Relaxed structures from a DFT study of the reaction O-H* + O-AlEt2* → (O)2AlEt* + C2H6 (later ligand exchange; following O-H* + AlEt3 → O-AlEt2* + C2H6; the grafted Al is bonded to one O and one OH of the surface) on hydroxylated α-Al2O3(0001), with 15.3 bridging OH per nm²

They can include metastable forms and reference structures, such as a clean host or a free molecule. Learned potentials proposed many of the starting structures, and made any amorphous part.

A slab (Al50C2H24O84), relaxed in r2SCAN+rVV10 with the first 35 atoms held:
160
Lattice="12.5758 0 0 -6.2879 10.891 0 0 0 25" pbc="T T F"
Al 0.001 0 6
Al 8.085 1.556 6
Al 3.594 3.112 6
Al -0.897 4.668 6
Al 7.187 6.224 6
Al 2.696 7.78 6
Al -1.796 9.335 6
O 11.002 0.59 6.137
O 1.299 1.069 6.137
O 3.871 1.453 6.137
O 6.511 2.146 6.137
O 9.383 2.625 6.137
O -0.621 3.009 6.137
O 2.019 3.702 6.137
O 4.892 4.181 6.137
O 7.464 4.565 6.137
O -2.472 5.258 6.137
O 0.401 5.737 6.137
O 2.972 6.121 6.137
O 5.612 6.814 6.137
O -4.091 7.293 6.137
O -1.519 7.677 6.137
O 1.121 8.369 6.137
O 3.994 8.848 6.137
O 6.565 9.233 6.137
O -3.37 9.925 6.137
O -0.498 10.404 6.137
O 2.074 10.788 6.137
Al 5.39 1.038 7.002
Al 0.899 2.594 7.002
Al 8.984 4.149 7.002
Al 4.492 5.705 7.002
Al 0.001 7.261 7.002
Al -4.49 8.817 7.002
Al 3.594 10.373 7.002
Al 2.694 0.518 7.281
Al 10.779 2.073 7.282
Al 6.292 3.63 7.281
Al 1.796 5.188 7.278
Al -2.695 6.743 7.278
Al 5.39 8.298 7.283
Al 0.901 9.855 7.28
O 4.275 0.07 8.282
O 6.79 0.559 8.279
O 9.6 0.931 8.279
O -0.214 1.619 8.281
O 2.298 2.117 8.283
O 5.11 2.492 8.284
O 7.869 3.174 8.282
O 10.379 3.667 8.276
O 0.615 4.045 8.283
O 3.381 4.727 8.281
O 5.892 5.223 8.284
O 8.699 5.598 8.279
O -1.124 6.293 8.266
O 1.401 6.786 8.275
O 4.211 7.154 8.278
O 6.971 7.843 8.281
O -3.094 8.341 8.276
O -0.287 8.717 8.277
O 2.48 9.401 8.281
O 4.993 9.892 8.28
O -4.775 10.269 8.279
Al 3.601 3.107 9.149
Al 8.091 1.551 9.154
Al -0.917 4.669 9.151
Al 7.195 6.222 9.155
Al 2.701 7.785 9.163
Al -1.804 9.34 9.153
Al 6.289 10.886 9.154
Al 5.395 1.034 9.615
Al 0.891 2.587 9.61
Al 8.981 4.145 9.619
Al 4.508 5.705 9.605
Al -0.017 7.29 9.589
Al -4.494 8.814 9.614
Al 3.596 10.364 9.62
O 0.169 5.648 10.402
O 2.982 6.322 10.441
O 8.364 0.114 10.466
O 11.191 0.477 10.47
O 1.12 0.966 10.468
O 3.869 1.68 10.464
O 6.7 2.03 10.47
O 9.201 2.515 10.47
O -0.616 3.231 10.464
O 2.218 3.604 10.474
O 4.696 4.086 10.501
O 7.461 4.783 10.468
O -2.288 5.13 10.474
O 5.803 6.699 10.469
O 8.303 7.182 10.465
O -1.528 7.903 10.455
O 1.308 8.243 10.463
O 3.804 8.73 10.474
O 6.566 9.456 10.465
O -3.186 9.814 10.467
O -0.681 10.295 10.468
Al 1.715 5.228 11.192
Al 2.699 0.511 11.388
Al 10.787 2.076 11.395
Al 6.302 3.623 11.395
Al -2.684 6.724 11.384
Al 5.389 8.295 11.393
Al 0.912 9.836 11.387
Al 12.558 0.021 11.728
Al 8.07 1.565 11.727
Al 3.583 3.118 11.73
Al 7.169 6.243 11.728
Al -1.814 9.346 11.724
Al -0.87 4.667 11.762
Al 2.657 7.744 11.775
O 6.946 0.428 12.61
H 4.835 0.586 12.646
O 9.612 1.098 12.57
O -0.411 1.545 12.628
O 2.46 1.999 12.619
O 5.129 2.637 12.562
O 7.67 3.09 12.632
O -2.016 3.551 12.63
O 0.684 4.279 12.588
O 6.045 5.105 12.624
O 8.71 5.759 12.57
O -1.305 6.217 12.608
O 1.627 6.563 12.6
H -0.561 6.844 12.618
O 4.242 7.303 12.562
O 6.773 7.766 12.628
O -2.94 8.215 12.606
H 7.529 8.376 12.649
O -0.268 8.858 12.557
O 2.27 9.295 12.635
O 5.142 9.779 12.61
O -4.763 10.436 12.569
O -2.213 10.871 12.626
H 0.33 2.177 12.666
H 8.425 3.703 12.657
H 3.036 9.893 12.656
O 3.251 4.587 12.834
H 3.995 5.225 12.796
H 7.335 0.14 13.44
H 2.86 1.694 13.437
H 6.455 4.816 13.444
H -2.553 7.932 13.438
H 5.522 9.496 13.445
H 9.779 1.349 13.478
H 5.31 2.858 13.475
H -1.61 3.263 13.452
H 8.881 6.014 13.476
H 4.392 7.525 13.481
H -0.077 9.07 13.471
H -4.601 10.685 13.478
Al 1.697 5.192 13.68
C 1.818 5.306 15.622
H 3.959 5.764 15.632
H 2.928 7.19 15.616
H 0.901 5.729 16.047
C 3.022 6.177 16.02
H 1.916 4.311 16.072
H 3.14 6.273 17.103

A slab (Al50C2H24O84), relaxed in r2SCAN+rVV10 with the first 35 atoms held:
160
Lattice="12.5758 0 0 -6.2879 10.891 0 0 0 25" pbc="T T F"
Al 0.001 0 6
Al 8.085 1.556 6
Al 3.594 3.112 6
Al -0.897 4.668 6
Al 7.187 6.224 6
Al 2.696 7.78 6
Al -1.796 9.335 6
O 11.002 0.59 6.137
O 1.299 1.069 6.137
O 3.871 1.453 6.137
O 6.511 2.146 6.137
O 9.383 2.625 6.137
O -0.621 3.009 6.137
O 2.019 3.702 6.137
O 4.892 4.181 6.137
O 7.464 4.565 6.137
O -2.472 5.258 6.137
O 0.401 5.737 6.137
O 2.972 6.121 6.137
O 5.612 6.814 6.137
O -4.091 7.293 6.137
O -1.519 7.677 6.137
O 1.121 8.369 6.137
O 3.994 8.848 6.137
O 6.565 9.233 6.137
O -3.37 9.925 6.137
O -0.498 10.404 6.137
O 2.074 10.788 6.137
Al 5.39 1.038 7.002
Al 0.899 2.594 7.002
Al 8.984 4.149 7.002
Al 4.492 5.705 7.002
Al 0.001 7.261 7.002
Al -4.49 8.817 7.002
Al 3.594 10.373 7.002
Al 2.694 0.518 7.281
Al 10.779 2.073 7.282
Al 6.292 3.63 7.281
Al 1.796 5.188 7.278
Al -2.695 6.743 7.278
Al 5.391 8.298 7.283
Al 0.901 9.855 7.28
O 4.275 0.07 8.282
O 6.79 0.559 8.279
O 9.6 0.931 8.279
O -0.214 1.619 8.281
O 2.298 2.117 8.283
O 5.111 2.492 8.284
O 7.869 3.174 8.282
O 10.379 3.667 8.276
O 0.615 4.045 8.283
O 3.381 4.727 8.28
O 5.892 5.223 8.284
O 8.699 5.598 8.279
O -1.124 6.293 8.266
O 1.402 6.786 8.275
O 4.211 7.154 8.278
O 6.971 7.843 8.281
O -3.094 8.341 8.276
O -0.287 8.717 8.277
O 2.48 9.401 8.281
O 4.993 9.892 8.28
O -4.775 10.269 8.279
Al 3.601 3.107 9.148
Al 8.092 1.551 9.153
Al -0.917 4.669 9.152
Al 7.195 6.222 9.155
Al 2.701 7.785 9.162
Al -1.803 9.339 9.153
Al 6.289 10.886 9.155
Al 5.395 1.034 9.615
Al 0.891 2.587 9.61
Al 8.981 4.145 9.619
Al 4.508 5.705 9.604
Al -0.017 7.29 9.589
Al -4.494 8.814 9.614
Al 3.596 10.365 9.62
O 0.169 5.647 10.402
O 2.982 6.322 10.44
O 8.364 0.114 10.465
O 11.191 0.477 10.471
O 1.12 0.966 10.468
O 3.869 1.68 10.464
O 6.699 2.031 10.47
O 9.201 2.515 10.471
O -0.615 3.231 10.464
O 2.218 3.604 10.474
O 4.696 4.086 10.5
O 7.461 4.784 10.468
O -2.288 5.13 10.474
O 5.803 6.699 10.469
O 8.303 7.182 10.465
O -1.528 7.903 10.455
O 1.308 8.244 10.462
O 3.804 8.73 10.473
O 6.566 9.456 10.466
O -3.186 9.813 10.467
O -0.68 10.295 10.467
Al 1.716 5.228 11.192
Al 2.699 0.511 11.388
Al 10.788 2.076 11.396
Al 6.302 3.624 11.395
Al -2.684 6.724 11.384
Al 5.389 8.295 11.394
Al 0.912 9.836 11.387
Al 12.557 0.021 11.728
Al 8.07 1.565 11.727
Al 3.583 3.118 11.729
Al 7.169 6.243 11.727
Al -1.814 9.347 11.724
Al -0.87 4.667 11.762
Al 2.656 7.744 11.773
O 6.946 0.429 12.61
H 4.835 0.586 12.646
O 9.612 1.099 12.571
O -0.411 1.545 12.628
O 2.46 1.999 12.619
O 5.129 2.638 12.562
O 7.67 3.09 12.632
O -2.015 3.552 12.63
O 0.684 4.28 12.589
O 6.045 5.105 12.624
O 8.71 5.759 12.57
O -1.305 6.217 12.607
O 1.626 6.565 12.597
H -0.561 6.845 12.617
O 4.24 7.303 12.563
O 6.772 7.765 12.627
O -2.94 8.215 12.606
H 7.528 8.377 12.649
O -0.268 8.858 12.557
O 2.27 9.295 12.635
O 5.142 9.778 12.611
O -4.763 10.436 12.569
O -2.213 10.871 12.626
H 0.33 2.175 12.666
H 8.424 3.703 12.658
H 3.036 9.893 12.657
O 3.25 4.59 12.831
H 3.993 5.23 12.791
H 7.334 0.141 13.439
H 2.862 1.693 13.436
H 6.453 4.819 13.444
H -2.552 7.932 13.437
H 5.518 9.492 13.446
H 9.778 1.353 13.478
H 5.307 2.863 13.474
H -1.609 3.265 13.453
H 8.88 6.017 13.476
H 4.383 7.529 13.482
H -0.077 9.07 13.47
H -4.602 10.686 13.478
Al 1.697 5.196 13.68
C 1.819 5.331 15.62
H 3.92 5.956 15.616
H 2.78 7.296 15.588
H 0.874 5.687 16.047
C 2.954 6.298 16.002
H 1.996 4.352 16.079
H 3.068 6.414 17.084

A slab (Al50C2H24O84), relaxed in r2SCAN+rVV10 with the first 35 atoms held:
160
Lattice="12.5758 0 0 -6.2879 10.891 0 0 0 25" pbc="T T F"
Al 0.001 0 6
Al 8.085 1.556 6
Al 3.594 3.112 6
Al -0.897 4.668 6
Al 7.187 6.224 6
Al 2.696 7.78 6
Al -1.796 9.335 6
O 11.002 0.59 6.137
O 1.299 1.069 6.137
O 3.871 1.453 6.137
O 6.511 2.146 6.137
O 9.383 2.625 6.137
O -0.621 3.009 6.137
O 2.019 3.702 6.137
O 4.892 4.181 6.137
O 7.464 4.565 6.137
O -2.472 5.258 6.137
O 0.401 5.737 6.137
O 2.972 6.121 6.137
O 5.612 6.814 6.137
O -4.091 7.293 6.137
O -1.519 7.677 6.137
O 1.121 8.369 6.137
O 3.994 8.848 6.137
O 6.565 9.233 6.137
O -3.37 9.925 6.137
O -0.498 10.404 6.137
O 2.074 10.788 6.137
Al 5.39 1.038 7.002
Al 0.899 2.594 7.002
Al 8.984 4.149 7.002
Al 4.492 5.705 7.002
Al 0.001 7.261 7.002
Al -4.49 8.817 7.002
Al 3.594 10.373 7.002
Al 2.694 0.518 7.281
Al 10.779 2.074 7.281
Al 6.292 3.63 7.281
Al 1.796 5.188 7.277
Al -2.695 6.743 7.278
Al 5.39 8.298 7.283
Al 0.901 9.855 7.28
O 4.275 0.07 8.282
O 6.79 0.559 8.279
O 9.6 0.931 8.279
O -0.214 1.619 8.281
O 2.298 2.117 8.282
O 5.11 2.491 8.284
O 7.869 3.175 8.283
O 10.379 3.667 8.275
O 0.615 4.045 8.283
O 3.381 4.727 8.281
O 5.892 5.223 8.284
O 8.699 5.598 8.279
O -1.124 6.293 8.266
O 1.402 6.786 8.275
O 4.211 7.154 8.279
O 6.971 7.843 8.281
O -3.094 8.341 8.276
O -0.287 8.717 8.277
O 2.48 9.401 8.281
O 4.993 9.892 8.28
O -4.775 10.268 8.279
Al 3.6 3.106 9.147
Al 8.091 1.551 9.154
Al -0.917 4.669 9.151
Al 7.195 6.222 9.155
Al 2.701 7.785 9.163
Al -1.804 9.34 9.153
Al -6.286 10.886 9.154
Al 5.395 1.034 9.615
Al 0.891 2.587 9.609
Al 8.981 4.145 9.619
Al 4.507 5.704 9.606
Al -0.017 7.29 9.589
Al -4.494 8.814 9.614
Al 3.596 10.365 9.62
O 0.171 5.648 10.403
O 2.981 6.322 10.444
O 8.364 0.115 10.465
O 11.191 0.477 10.471
O 1.12 0.966 10.467
O 3.869 1.68 10.464
O 6.699 2.03 10.471
O 9.201 2.515 10.47
O -0.616 3.231 10.462
O 2.219 3.602 10.471
O 4.697 4.085 10.5
O 7.461 4.784 10.469
O -2.287 5.131 10.473
O 5.802 6.698 10.469
O 8.303 7.182 10.465
O -1.528 7.903 10.455
O 1.308 8.243 10.465
O 3.804 8.731 10.473
O 6.566 9.456 10.465
O -3.186 9.813 10.467
O -0.68 10.295 10.468
Al 1.717 5.225 11.196
Al 2.699 0.51 11.388
Al 10.787 2.076 11.395
Al 6.302 3.623 11.397
Al -2.684 6.724 11.385
Al 5.388 8.296 11.391
Al 0.912 9.837 11.387
Al 12.557 0.022 11.728
Al 8.07 1.565 11.728
Al 3.583 3.117 11.727
Al 7.169 6.243 11.728
Al -1.813 9.346 11.724
Al -0.869 4.667 11.76
Al 2.653 7.743 11.777
O 6.946 0.429 12.61
H 4.834 0.587 12.647
O 9.613 1.099 12.57
O -0.411 1.546 12.627
O 2.459 2 12.619
O 5.127 2.639 12.565
O 7.67 3.091 12.631
O -2.016 3.553 12.628
O 0.687 4.28 12.581
O 6.044 5.106 12.623
O 8.71 5.759 12.57
O -1.304 6.216 12.61
O 1.626 6.566 12.611
H -0.56 6.844 12.62
O 4.24 7.305 12.565
O 6.772 7.766 12.627
O -2.94 8.215 12.606
H 7.528 8.377 12.647
O -0.267 8.858 12.558
O 2.271 9.296 12.635
O 5.143 9.778 12.612
O -4.763 10.436 12.569
O -2.214 10.871 12.625
H 0.33 2.177 12.664
H 8.424 3.704 12.656
H 3.037 9.894 12.655
O 3.247 4.592 12.818
H 3.992 5.229 12.784
H 7.334 0.14 13.44
H 2.862 1.696 13.437
H 6.448 4.821 13.447
H -2.554 7.933 13.439
H 5.53 9.491 13.442
H 9.782 1.347 13.478
H 5.297 2.868 13.478
H -1.613 3.27 13.454
H 8.883 6.011 13.476
H 4.386 7.554 13.478
H -0.078 9.072 13.471
H -4.598 10.683 13.478
Al 1.697 5.187 13.683
C 1.776 5.112 15.633
H 2.958 3.275 15.78
H 3.926 4.738 15.802
H 0.851 4.675 16.027
H 1.811 6.126 16.047
C 2.981 4.306 16.145
H 3.025 4.259 17.237
